Relaxed structures from a DFT study of the Si adatom on Si-terminated CuAl2-type Ta2Si(211)

They can include metastable forms and reference structures, such as a clean host or a free molecule. Learned potentials proposed many of the starting structures, and made any amorphous part.

The clean face (8 Si and 16 Ta atoms), relaxed in r2SCAN with the first 10 atoms held:
24
Lattice="5.0387 0 0 -1.2408 7.8737 0 0 0 23" pbc="T T F"
Si 4.406 3.919 6.5
Ta 1.855 0.296 6.709
Ta 1.886 3.501 7.128
Ta 3.152 6.156 7.082
Ta 4.425 1.487 7.501
Si 0.633 5.739 7.71
Si 1.899 7.558 8.92
Ta 4.386 3.936 9.13
Ta 1.886 1.922 9.503
Ta -0.62 7.141 9.548
Ta 1.935 5.119 9.894
Si 4.407 1.496 10.126
Si 0.602 3.336 11.334
Ta 1.88 7.595 11.592
Ta -0.682 5.635 11.942
Ta 3.109 2.898 11.964
Ta 0.63 0.845 12.369
Si 1.863 5.166 12.505
Ta 0.655 3.306 13.942
Si 3.161 7 14.058
Ta 3.114 1.403 14.259
Ta 0.633 6.548 14.265
Ta 3.222 4.449 14.514
Si 0.659 0.963 15.065

A slab (24 Si and 48 Ta atoms), relaxed in r2SCAN with the first 30 atoms held:
72
Lattice="8.8367 7.8737 0 -6.2795 7.8737 0 0 0 23" pbc="T T F"
Si -0.633 3.919 6.5
Si -1.874 11.793 6.5
Si 3.165 11.793 6.5
Ta -4.425 8.17 6.709
Ta 0.614 8.17 6.709
Ta 5.652 8.17 6.709
Ta 1.886 3.501 7.128
Ta -1.886 6.156 7.082
Ta 3.152 6.156 7.082
Ta 0.646 11.375 7.128
Ta 5.684 11.375 7.128
Ta 1.912 14.03 7.082
Ta -0.614 1.487 7.501
Ta -1.854 9.361 7.501
Ta 3.184 9.361 7.501
Si -4.406 5.739 7.71
Si 0.633 5.739 7.71
Si 5.672 5.739 7.71
Si -3.14 7.558 8.92
Si 1.899 7.558 8.92
Si 6.938 7.558 8.92
Ta -0.652 3.936 9.13
Ta 4.386 3.936 9.13
Ta 3.146 11.81 9.13
Ta 1.886 1.922 9.503
Ta -5.659 7.141 9.548
Ta -0.62 7.141 9.548
Ta 4.418 7.141 9.548
Ta 0.646 9.796 9.503
Ta 5.684 9.796 9.503
Ta -3.104 5.119 9.894
Ta 1.934 5.119 9.894
Ta 0.694 12.992 9.894
Si -0.632 1.495 10.126
Si -1.873 9.369 10.126
Si 3.166 9.369 10.126
Si 0.602 3.336 11.334
Si -0.639 11.21 11.334
Si 4.4 11.21 11.334
Ta -3.158 7.594 11.592
Ta 1.881 7.594 11.592
Ta 6.92 7.594 11.592
Ta -0.683 5.635 11.942
Ta 4.356 5.635 11.942
Ta 3.115 13.508 11.942
Ta -1.931 2.897 11.964
Ta 3.108 2.897 11.964
Ta 1.867 10.771 11.964
Ta 0.631 0.846 12.369
Ta -0.61 8.719 12.369
Ta 4.429 8.719 12.369
Si -3.176 5.166 12.504
Si 1.863 5.165 12.504
Si 0.622 13.039 12.504
Ta 0.656 3.305 13.941
Ta -0.585 11.179 13.941
Ta 4.454 11.179 13.941
Si -1.878 7 14.058
Si 3.161 7 14.058
Si 1.92 14.874 14.058
Ta -4.406 6.547 14.265
Ta 0.633 6.547 14.265
Ta 5.671 6.547 14.265
Ta -3.166 9.276 14.26
Ta 1.873 9.276 14.26
Ta 6.912 9.276 14.26
Ta -1.817 4.45 14.514
Ta 3.222 4.45 14.514
Ta 1.981 12.323 14.514
Si 0.659 0.964 15.066
Si -0.582 8.837 15.066
Si 4.457 8.837 15.066

A slab (25 Si and 48 Ta atoms), relaxed in r2SCAN with the first 30 atoms held:
73
Lattice="8.8367 7.8737 0 -6.2795 7.8737 0 0 0 23" pbc="T T F"
Si -0.633 3.919 6.5
Si -1.874 11.793 6.5
Si 3.165 11.793 6.5
Ta -4.425 8.17 6.709
Ta 0.614 8.17 6.709
Ta 5.652 8.17 6.709
Ta 1.886 3.501 7.128
Ta -1.886 6.156 7.082
Ta 3.152 6.156 7.082
Ta 0.646 11.375 7.128
Ta 5.684 11.375 7.128
Ta 1.912 14.03 7.082
Ta -0.614 1.487 7.501
Ta -1.854 9.361 7.501
Ta 3.184 9.361 7.501
Si -4.406 5.739 7.71
Si 0.633 5.739 7.71
Si 5.672 5.739 7.71
Si -3.14 7.558 8.92
Si 1.899 7.558 8.92
Si 6.938 7.558 8.92
Ta -0.652 3.936 9.13
Ta 4.386 3.936 9.13
Ta 3.146 11.81 9.13
Ta 1.886 1.922 9.503
Ta -5.659 7.141 9.548
Ta -0.62 7.141 9.548
Ta 4.418 7.141 9.548
Ta 0.646 9.796 9.503
Ta 5.684 9.796 9.503
Ta -3.106 5.114 9.89
Ta 1.932 5.125 9.904
Ta 0.693 12.993 9.89
Si -0.629 1.498 10.123
Si -1.871 9.37 10.138
Si 3.165 9.363 10.129
Si 0.612 3.338 11.335
Si -0.632 11.216 11.329
Si 4.406 11.2 11.332
Ta -3.162 7.587 11.578
Ta 1.871 7.579 11.598
Ta 6.917 7.602 11.589
Ta 4.366 5.637 11.919
Ta 3.133 13.502 11.931
Ta -1.921 2.891 11.963
Ta 3.124 2.903 11.988
Ta -0.674 5.639 11.952
Ta 1.872 10.771 11.957
Ta 0.628 0.838 12.363
Ta 4.419 8.703 12.379
Ta -0.608 8.756 12.402
Si -3.168 5.155 12.502
Si 0.64 13.048 12.486
Si 1.869 5.153 12.553
Ta 0.603 3.275 13.936
Ta -0.58 11.249 13.929
Ta 4.457 11.16 13.937
Si -1.904 7.016 14.031
Si 1.911 14.848 14.038
Si 3.138 6.968 14.057
Ta 5.662 6.54 14.234
Ta -4.414 6.518 14.267
Ta 0.604 6.547 14.3
Ta -3.258 9.26 14.296
Ta 1.919 9.275 14.258
Ta 6.895 9.258 14.26
Ta -1.825 4.473 14.533
Ta 1.998 12.29 14.495
Ta 3.209 4.396 14.632
Si 0.594 0.928 15.07
Si 4.448 8.814 15.081
Si -0.557 8.855 15.101
Si -1.901 10.543 16.125

A slab (25 Si and 48 Ta atoms), relaxed in r2SCAN with the first 30 atoms held:
73
Lattice="8.8367 7.8737 0 -6.2795 7.8737 0 0 0 23" pbc="T T F"
Si -0.633 3.919 6.5
Si -1.874 11.793 6.5
Si 3.165 11.793 6.5
Ta -4.425 8.17 6.709
Ta 0.614 8.17 6.709
Ta 5.652 8.17 6.709
Ta 1.886 3.501 7.128
Ta -1.886 6.156 7.082
Ta 3.152 6.156 7.082
Ta 0.646 11.375 7.128
Ta 5.684 11.375 7.128
Ta 1.912 14.03 7.082
Ta -0.614 1.487 7.501
Ta -1.854 9.361 7.501
Ta 3.184 9.361 7.501
Si -4.406 5.739 7.71
Si 0.633 5.739 7.71
Si 5.672 5.739 7.71
Si -3.14 7.558 8.92
Si 1.899 7.558 8.92
Si 6.938 7.558 8.92
Ta -0.652 3.936 9.13
Ta 4.386 3.936 9.13
Ta 3.146 11.81 9.13
Ta 1.886 1.922 9.503
Ta -5.659 7.141 9.548
Ta -0.62 7.141 9.548
Ta 4.418 7.141 9.548
Ta 0.646 9.796 9.503
Ta 5.684 9.796 9.503
Ta -3.106 5.116 9.896
Ta 1.932 5.115 9.89
Ta 0.687 12.987 9.897
Si -0.627 1.495 10.133
Si -1.877 9.369 10.133
Si 3.167 9.367 10.128
Si 0.6 3.332 11.329
Si -0.641 11.205 11.34
Si 4.398 11.208 11.332
Ta -3.16 7.592 11.59
Ta 1.884 7.589 11.596
Ta 6.923 7.594 11.589
Ta -0.675 5.626 11.926
Ta 4.378 5.626 11.941
Ta 3.124 13.502 11.936
Ta -1.936 2.895 11.96
Ta 3.106 2.89 11.99
Ta 1.867 10.762 11.963
Ta 0.638 0.869 12.4
Ta -0.604 8.717 12.364
Ta 4.438 8.717 12.371
Si -3.171 5.169 12.51
Si 1.874 5.155 12.492
Si 0.633 13.036 12.509
Ta 0.573 3.375 13.918
Ta -0.55 11.16 13.944
Ta 4.451 11.165 13.936
Si -1.884 6.975 14.034
Si 1.903 14.866 14.038
Si 3.165 6.999 14.057
Ta 0.64 6.543 14.232
Ta 5.668 6.533 14.269
Ta -4.425 6.566 14.25
Ta -3.089 9.297 14.336
Ta 1.899 9.28 14.27
Ta 6.909 9.282 14.278
Ta 1.985 12.329 14.529
Ta -1.885 4.418 14.559
Ta 3.189 4.448 14.573
Si 0.658 0.977 15.099
Si -0.544 8.81 15.061
Si 4.46 8.827 15.075
Si 1.926 2.848 16.11

A slab (25 Si and 48 Ta atoms), relaxed in r2SCAN with the first 30 atoms held:
73
Lattice="8.8367 7.8737 0 -6.2795 7.8737 0 0 0 23" pbc="T T F"
Si -0.633 3.919 6.5
Si -1.874 11.793 6.5
Si 3.165 11.793 6.5
Ta -4.425 8.17 6.709
Ta 0.614 8.17 6.709
Ta 5.652 8.17 6.709
Ta 1.886 3.501 7.128
Ta -1.886 6.156 7.082
Ta 3.152 6.156 7.082
Ta 0.646 11.375 7.128
Ta 5.684 11.375 7.128
Ta 1.912 14.03 7.082
Ta -0.614 1.487 7.501
Ta -1.854 9.361 7.501
Ta 3.184 9.361 7.501
Si -4.406 5.739 7.71
Si 0.633 5.739 7.71
Si 5.672 5.739 7.71
Si -3.14 7.558 8.92
Si 1.899 7.558 8.92
Si 6.938 7.558 8.92
Ta -0.652 3.936 9.13
Ta 4.386 3.936 9.13
Ta 3.146 11.81 9.13
Ta 1.886 1.922 9.503
Ta -5.659 7.141 9.548
Ta -0.62 7.141 9.548
Ta 4.418 7.141 9.548
Ta 0.646 9.796 9.503
Ta 5.684 9.796 9.503
Ta -3.106 5.116 9.892
Ta 1.93 5.122 9.899
Ta 0.692 12.997 9.892
Si -0.629 1.496 10.133
Si -1.872 9.372 10.118
Si 3.165 9.368 10.127
Si 0.605 3.33 11.342
Si -0.633 11.219 11.327
Si 4.402 11.205 11.331
Ta -3.17 7.61 11.575
Ta 1.877 7.59 11.593
Ta 6.925 7.596 11.59
Ta -0.676 5.625 11.935
Ta 4.349 5.636 11.942
Ta 3.122 13.498 11.943
Ta -1.935 2.896 11.971
Ta 3.127 2.899 11.952
Ta 1.868 10.773 11.961
Ta 0.631 0.848 12.401
Ta -0.609 8.731 12.353
Ta 4.433 8.714 12.366
Si -3.168 5.169 12.494
Si 1.86 5.159 12.518
Si 0.622 13.043 12.506
Ta -0.588 11.177 13.932
Ta 4.456 11.166 13.931
Ta 0.653 3.29 13.959
Si -1.924 7.027 13.97
Si 3.14 7.012 14.045
Si 1.904 14.862 14.018
Ta -4.429 6.45 14.33
Ta 0.597 6.55 14.268
Ta 5.657 6.537 14.267
Ta 1.867 9.289 14.269
Ta 6.931 9.284 14.278
Ta -3.165 9.373 14.283
Ta -1.83 4.483 14.529
Ta 3.219 4.479 14.538
Ta 1.97 12.316 14.527
Si 0.659 0.932 15.109
Si -0.592 8.835 15.057
Si 4.464 8.834 15.063
Si -3.487 7.801 16.26

A slab (25 Si and 48 Ta atoms), relaxed in r2SCAN with the first 30 atoms held:
73
Lattice="8.8367 7.8737 0 -6.2795 7.8737 0 0 0 23" pbc="T T F"
Si -0.633 3.919 6.5
Si -1.874 11.793 6.5
Si 3.165 11.793 6.5
Ta -4.425 8.17 6.709
Ta 0.614 8.17 6.709
Ta 5.652 8.17 6.709
Ta 1.886 3.501 7.128
Ta -1.886 6.156 7.082
Ta 3.152 6.156 7.082
Ta 0.646 11.375 7.128
Ta 5.684 11.375 7.128
Ta 1.912 14.03 7.082
Ta -0.614 1.487 7.501
Ta -1.854 9.361 7.501
Ta 3.184 9.361 7.501
Si -4.406 5.739 7.71
Si 0.633 5.739 7.71
Si 5.672 5.739 7.71
Si -3.14 7.558 8.92
Si 1.899 7.558 8.92
Si 6.938 7.558 8.92
Ta -0.652 3.936 9.13
Ta 4.386 3.936 9.13
Ta 3.146 11.81 9.13
Ta 1.886 1.922 9.503
Ta -5.659 7.141 9.548
Ta -0.62 7.141 9.548
Ta 4.418 7.141 9.548
Ta 0.646 9.796 9.503
Ta 5.684 9.796 9.503
Ta -3.106 5.12 9.902
Ta 1.929 5.12 9.909
Ta 0.693 12.995 9.898
Si -0.635 1.493 10.123
Si -1.878 9.37 10.127
Si 3.169 9.375 10.124
Si 0.608 3.323 11.338
Si -0.639 11.216 11.332
Si 4.409 11.211 11.342
Ta -3.147 7.569 11.593
Ta 1.886 7.603 11.568
Ta 6.919 7.585 11.594
Ta -0.666 5.638 11.93
Ta 4.363 5.625 11.937
Ta 3.146 13.496 11.945
Ta -1.914 2.88 11.964
Ta 3.127 2.892 11.964
Ta 1.866 10.775 11.971
Ta 0.638 0.8 12.337
Ta -0.599 8.746 12.352
Ta 4.439 8.739 12.366
Si -3.13 5.134 12.548
Si 1.859 5.163 12.54
Si 0.631 13.04 12.508
Ta -0.664 11.24 13.933
Ta 0.647 3.213 13.964
Si -1.879 7.042 13.994
Si 3.155 7.026 13.985
Ta 4.459 11.183 13.96
Si 1.913 14.826 14.035
Ta 6.909 9.245 14.235
Ta -3.18 9.282 14.232
Ta -4.391 6.508 14.279
Ta 5.655 6.525 14.269
Ta 0.63 6.636 14.302
Ta 1.901 9.312 14.283
Ta 1.954 12.27 14.528
Ta -1.693 4.543 14.637
Ta 3.022 4.542 14.718
Si 0.651 0.859 15.048
Si -0.584 8.908 15.044
Si 4.464 8.828 15.069
Si 0.65 4.715 15.976

A slab (25 Si and 48 Ta atoms), relaxed in r2SCAN with the first 30 atoms held:
73
Lattice="8.8367 7.8737 0 -6.2795 7.8737 0 0 0 23" pbc="T T F"
Si -0.633 3.919 6.5
Si -1.874 11.793 6.5
Si 3.165 11.793 6.5
Ta -4.425 8.17 6.709
Ta 0.614 8.17 6.709
Ta 5.652 8.17 6.709
Ta 1.886 3.501 7.128
Ta -1.886 6.156 7.082
Ta 3.152 6.156 7.082
Ta 0.646 11.375 7.128
Ta 5.684 11.375 7.128
Ta 1.912 14.03 7.082
Ta -0.614 1.487 7.501
Ta -1.854 9.361 7.501
Ta 3.184 9.361 7.501
Si -4.406 5.739 7.71
Si 0.633 5.739 7.71
Si 5.672 5.739 7.71
Si -3.14 7.558 8.92
Si 1.899 7.558 8.92
Si 6.938 7.558 8.92
Ta -0.652 3.936 9.13
Ta 4.386 3.936 9.13
Ta 3.146 11.81 9.13
Ta 1.886 1.922 9.503
Ta -5.659 7.141 9.548
Ta -0.62 7.141 9.548
Ta 4.418 7.141 9.548
Ta 0.646 9.796 9.503
Ta 5.684 9.796 9.503
Ta -3.11 5.116 9.89
Ta 1.927 5.114 9.91
Ta 0.697 12.998 9.898
Si -0.637 1.493 10.136
Si -1.871 9.382 10.113
Si 3.167 9.366 10.132
Si 0.618 3.301 11.344
Si -0.638 11.245 11.331
Si 4.402 11.205 11.338
Ta -3.208 7.622 11.513
Ta 1.885 7.575 11.594
Ta 6.919 7.59 11.607
Ta -0.631 5.559 11.884
Ta -1.928 2.897 11.986
Ta 3.124 2.873 11.986
Ta 4.347 5.639 11.955
Ta 1.874 10.78 11.956
Ta 3.131 13.509 11.966
Ta -0.567 8.805 12.324
Ta 0.619 0.838 12.393
Ta 4.418 8.704 12.384
Si -3.17 5.169 12.494
Si 1.866 5.154 12.537
Si 0.629 13.039 12.516
Si -1.885 7.024 13.595
Ta -0.587 11.174 13.947
Ta 4.463 11.187 13.945
Ta 0.653 3.293 13.957
Si 3.124 6.967 14.089
Si 1.943 14.854 14.079
Ta 1.875 9.276 14.24
Ta 0.547 6.495 14.344
Ta 5.667 6.556 14.267
Ta 6.912 9.266 14.265
Ta -4.316 6.539 14.366
Ta -3.163 9.256 14.383
Ta 3.198 4.391 14.541
Ta 1.998 12.301 14.516
Ta -1.837 4.572 14.584
Si 0.637 0.953 15.085
Si -0.569 8.831 15.058
Si 4.441 8.837 15.07
Si -1.997 6.903 15.895

A slab (25 Si and 48 Ta atoms), relaxed in r2SCAN with the first 30 atoms held:
73
Lattice="8.8367 7.8737 0 -6.2795 7.8737 0 0 0 23" pbc="T T F"
Si -0.633 3.919 6.5
Si -1.874 11.793 6.5
Si 3.165 11.793 6.5
Ta -4.425 8.17 6.709
Ta 0.614 8.17 6.709
Ta 5.652 8.17 6.709
Ta 1.886 3.501 7.128
Ta -1.886 6.156 7.082
Ta 3.152 6.156 7.082
Ta 0.646 11.375 7.128
Ta 5.684 11.375 7.128
Ta 1.912 14.03 7.082
Ta -0.614 1.487 7.501
Ta -1.854 9.361 7.501
Ta 3.184 9.361 7.501
Si -4.406 5.739 7.71
Si 0.633 5.739 7.71
Si 5.672 5.739 7.71
Si -3.14 7.558 8.92
Si 1.899 7.558 8.92
Si 6.938 7.558 8.92
Ta -0.652 3.936 9.13
Ta 4.386 3.936 9.13
Ta 3.146 11.81 9.13
Ta 1.886 1.922 9.503
Ta -5.659 7.141 9.548
Ta -0.62 7.141 9.548
Ta 4.418 7.141 9.548
Ta 0.646 9.796 9.503
Ta 5.684 9.796 9.503
Ta -3.101 5.125 9.898
Ta 1.928 5.116 9.89
Ta 0.686 12.988 9.91
Si -0.631 1.492 10.132
Si -1.877 9.367 10.136
Si 3.168 9.382 10.113
Si 0.604 3.331 11.337
Si -0.622 11.175 11.344
Si 4.401 11.245 11.33
Ta 1.831 7.623 11.513
Ta -3.158 7.591 11.607
Ta 6.924 7.575 11.594
Ta 4.408 5.559 11.884
Ta -1.923 2.906 11.956
Ta 3.111 2.897 11.986
Ta -0.667 5.635 11.966
Ta 1.884 10.747 11.986
Ta 3.106 13.513 11.955
Ta 4.472 8.805 12.323
Ta 0.621 0.83 12.384
Ta -0.622 8.712 12.393
Si -3.17 5.166 12.516
Si 1.868 5.17 12.494
Si 0.625 13.028 12.537
Si 3.154 7.024 13.595
Ta 0.666 3.313 13.945
Ta 4.45 11.174 13.946
Ta -0.589 11.167 13.957
Si -1.855 6.98 14.078
Si 1.883 14.841 14.089
Ta 6.914 9.276 14.24
Ta 5.586 6.494 14.343
Ta -4.41 6.556 14.267
Ta -3.166 9.266 14.265
Ta 0.723 6.54 14.366
Ta 1.876 9.256 14.383
Ta -1.8 4.427 14.516
Ta 1.956 12.264 14.542
Ta 3.201 4.573 14.584
Si 0.643 0.964 15.07
Si -0.604 8.827 15.085
Si 4.469 8.831 15.057
Si 3.042 6.904 15.895
